Relaxed surfaces of Ta2Hf3Si3B (P63/mcm)

Miller indices refer to the conventional cell with roughly a = 7.8 Å, c = 5.4 Å. A slab's termination, or an adsorbate's site, needn't be the most stable one. Unless it was free, the lattice is the bulk crystal's, which may come from another functional.

A (10-10) slab (4 B, 12 Hf, 12 Si and 8 Ta atoms), relaxed in r2SCAN:
36
Lattice="5.3539 0 0 0 7.8106 0 0 0 27.1952" pbc="T T F"
Si 4.015 1.695 7.498
Si 1.338 6.116 7.498
Ta 0 3.905 8.094
Ta 2.677 3.905 8.094
Hf 1.338 1.001 8.443
Hf 4.015 6.81 8.443
B 0 0 10.141
B 2.677 0 10.141
Hf 4.015 1.953 10.249
Si 1.338 3.11 10.246
Si 4.015 4.701 10.246
Hf 1.338 5.857 10.249
Hf 1.338 0.946 11.881
Hf 4.015 6.864 11.881
Ta 0 3.905 12.482
Ta 2.677 3.905 12.482
Si 4.015 1.575 12.944
Si 1.338 6.236 12.944
Si 1.338 2.331 14.251
Si 4.015 5.48 14.251
Ta 0 0 14.713
Ta 2.677 0 14.713
Hf 4.015 2.959 15.315
Hf 1.338 4.851 15.315
Si 4.015 0.796 16.949
Hf 1.338 1.952 16.946
Hf 4.015 5.859 16.946
Si 1.338 7.015 16.949
B 0 3.905 17.055
B 2.677 3.905 17.055
Hf 4.015 2.905 18.752
Hf 1.338 4.906 18.752
Ta 0 0 19.101
Ta 2.677 0 19.101
Si 1.338 2.211 19.698
Si 4.015 5.6 19.698

A (11-20) slab (6 B, 18 Hf, 18 Si and 12 Ta atoms), relaxed in r2SCAN:
54
Lattice="5.3539 0 0 0 13.5283 0 0 0 26.7021" pbc="T T F"
Hf 4.015 0 7.685
Si 4.015 2.746 7.901
Si 4.015 10.783 7.901
Hf 1.338 1.903 8.452
Hf 1.338 11.625 8.452
Si 4.015 6.764 8.762
B 0.257 0 9.34
B 2.42 0 9.34
Ta 2.689 4.477 9.482
Ta 5.342 4.477 9.482
Ta 2.689 9.051 9.482
Ta 5.342 9.051 9.482
Si 1.338 6.764 9.94
Hf 4.015 1.619 10.424
Hf 4.015 11.909 10.424
Si 1.338 2.71 11.014
Si 1.338 10.818 11.014
Hf 1.338 0 11.429
Hf 4.015 6.764 11.441
Si 4.015 4.044 11.779
Si 4.015 9.484 11.779
Hf 1.338 5.078 12.351
Hf 1.338 8.45 12.351
Si 4.015 0 12.564
Ta 0 2.254 13.351
Ta 2.677 2.254 13.351
B 0 6.764 13.351
B 2.677 6.764 13.351
Ta 0 11.274 13.351
Ta 2.677 11.274 13.351
Si 1.338 0 14.138
Hf 4.015 5.078 14.351
Hf 4.015 8.45 14.351
Si 1.338 4.044 14.923
Si 1.338 9.484 14.923
Hf 4.015 0 15.273
Hf 1.338 6.764 15.261
Si 4.015 2.71 15.688
Si 4.015 10.818 15.688
Hf 1.338 1.619 16.278
Hf 1.338 11.909 16.278
Si 4.015 6.764 16.762
Ta 0.012 4.477 17.22
Ta 2.665 4.477 17.22
Ta 0.012 9.051 17.22
Ta 2.665 9.051 17.22
B 2.934 0 17.362
B 5.097 0 17.362
Si 1.338 6.764 17.94
Hf 4.015 1.903 18.25
Hf 4.015 11.625 18.25
Si 1.338 2.746 18.801
Si 1.338 10.783 18.801
Hf 1.338 0 19.017

A (21-30) slab (8 B, 24 Hf, 24 Si and 16 Ta atoms), relaxed in r2SCAN:
72
Lattice="5.3539 0 0 0 20.6649 0 0 0 26.7753" pbc="T T F"
Si 4.015 2.454 7.51
Hf 4.015 20.348 7.821
Hf 1.338 1.688 8.235
Si 4.015 17.683 8.549
Ta 0.004 4.376 8.838
Ta 2.673 4.376 8.838
Hf 1.338 18.625 8.94
Si 1.338 6.663 8.99
B 0.24 20.656 9.455
B 2.437 20.656 9.455
Hf 4.015 6.99 10.06
Si 4.015 9.81 10.145
Hf 4.015 1.785 10.212
Si 4.015 13.89 10.218
Ta 2.686 16.273 10.428
Ta 5.345 16.273 10.428
Si 1.338 2.943 10.633
Hf 1.338 8.872 10.772
Hf 4.015 19.264 10.816
Si 4.015 4.417 11.13
Ta 2.695 11.783 11.305
Ta 5.336 11.783 11.305
Si 1.338 14.109 11.282
Hf 1.338 0.36 11.505
Hf 1.338 5.535 11.505
Si 1.338 18.293 11.598
B 2.772 7.389 12.031
B 5.259 7.389 12.031
Si 4.015 0.589 12.613
Si 4.015 17.133 12.593
Hf 4.015 9.211 12.838
Hf 4.015 14.413 12.877
Ta 0 2.949 12.984
Ta 2.677 2.949 12.984
Si 1.338 10.307 13.111
Hf 4.015 5.931 13.421
Hf 1.338 16.21 13.355
Si 4.015 11.834 13.664
Ta 0 19.192 13.792
Ta 2.677 19.192 13.792
Hf 1.338 7.728 13.899
Hf 1.338 12.93 13.937
Si 1.338 0.887 14.162
Si 1.338 5.007 14.183
B 0.095 14.752 14.744
B 2.582 14.752 14.744
Si 4.015 3.848 15.178
Hf 4.015 1.116 15.27
Hf 4.015 16.605 15.27
Si 4.015 8.032 15.494
Ta 0.018 10.358 15.471
Ta 2.659 10.358 15.471
Si 1.338 17.724 15.645
Hf 1.338 2.877 15.959
Hf 4.015 13.269 16.003
Si 4.015 19.198 16.142
Ta 0.009 5.867 16.347
Ta 2.668 5.867 16.347
Si 1.338 8.251 16.558
Si 1.338 12.331 16.631
Hf 1.338 20.356 16.563
Hf 1.338 15.151 16.715
B 2.917 1.485 17.32
B 5.114 1.485 17.32
Hf 4.015 3.516 17.835
Si 4.015 15.478 17.785
Ta 2.681 17.764 17.938
Ta 5.35 17.764 17.938
Si 1.338 4.458 18.226
Hf 4.015 20.453 18.54
Hf 1.338 1.793 18.954
Si 1.338 19.687 19.266

A (0001) slab (8 B, 24 Hf, 24 Si and 16 Ta atoms), relaxed in r2SCAN:
72
Lattice="7.8106 0 0 0 13.5283 0 0 0 25.7077" pbc="T T F"
Ta 7.795 4.559 7.684
Ta 7.795 8.969 7.684
B 7.608 0 7.978
Si 5.465 4.128 8.746
Si 5.465 9.401 8.746
Hf 1.9 0 8.83
Si 1.563 2.82 8.78
Si 0.779 6.764 8.766
Si 1.563 10.708 8.78
Hf 6.819 1.828 8.948
Hf 6.819 11.7 8.948
Si 4.643 0 8.993
Hf 2.909 5.123 8.987
Hf 5.9 6.764 9.022
Hf 2.909 8.405 8.987
B 7.788 0 10.008
Ta 3.892 2.305 9.985
Ta 3.892 11.224 9.985
Ta 7.802 4.563 10.249
B 3.901 6.764 10.198
Ta 7.802 8.965 10.249
Si 3.158 0 11.35
Hf 5.901 0 11.504
Hf 0.968 1.681 11.487
Si 6.25 2.731 11.535
Si 2.33 4.057 11.536
Si 2.33 9.471 11.536
Si 6.25 10.798 11.535
Hf 0.968 11.848 11.487
Hf 4.875 5.076 11.562
Hf 1.936 6.764 11.598
Si 7.028 6.764 11.616
Hf 4.875 8.453 11.562
Ta 3.9 2.252 12.746
Ta 3.9 11.276 12.746
B 0.01 0 12.832
B 3.895 6.764 12.876
Ta 0.005 4.512 12.962
Ta 0.005 9.016 12.962
Hf 1.969 0 14.11
Si 4.688 0 14.092
Hf 6.841 1.689 14.146
Hf 6.841 11.84 14.146
Si 1.576 2.707 14.172
Si 5.465 4.034 14.173
Hf 2.938 5.083 14.22
Hf 5.815 6.764 14.204
Hf 2.938 8.445 14.22
Si 5.465 9.495 14.173
Si 1.576 10.821 14.172
Si 0.748 6.764 14.357
B 0.005 0 15.51
Ta 3.914 2.201 15.459
Ta 3.914 11.327 15.459
Ta 0.014 4.46 15.723
B 3.928 6.764 15.7
Ta 0.014 9.069 15.723
Hf 5.816 0 16.686
Hf 0.996 1.641 16.721
Si 7.073 6.764 16.715
Hf 0.996 11.887 16.721
Hf 4.897 4.936 16.76
Hf 4.897 8.593 16.76
Si 3.126 0 16.941
Si 2.342 3.944 16.927
Hf 2.005 6.764 16.878
Si 2.342 9.585 16.927
Si 6.25 2.636 16.962
Si 6.25 10.892 16.962
B 4.108 6.764 17.73
Ta 3.921 2.205 18.024
Ta 3.921 11.323 18.024
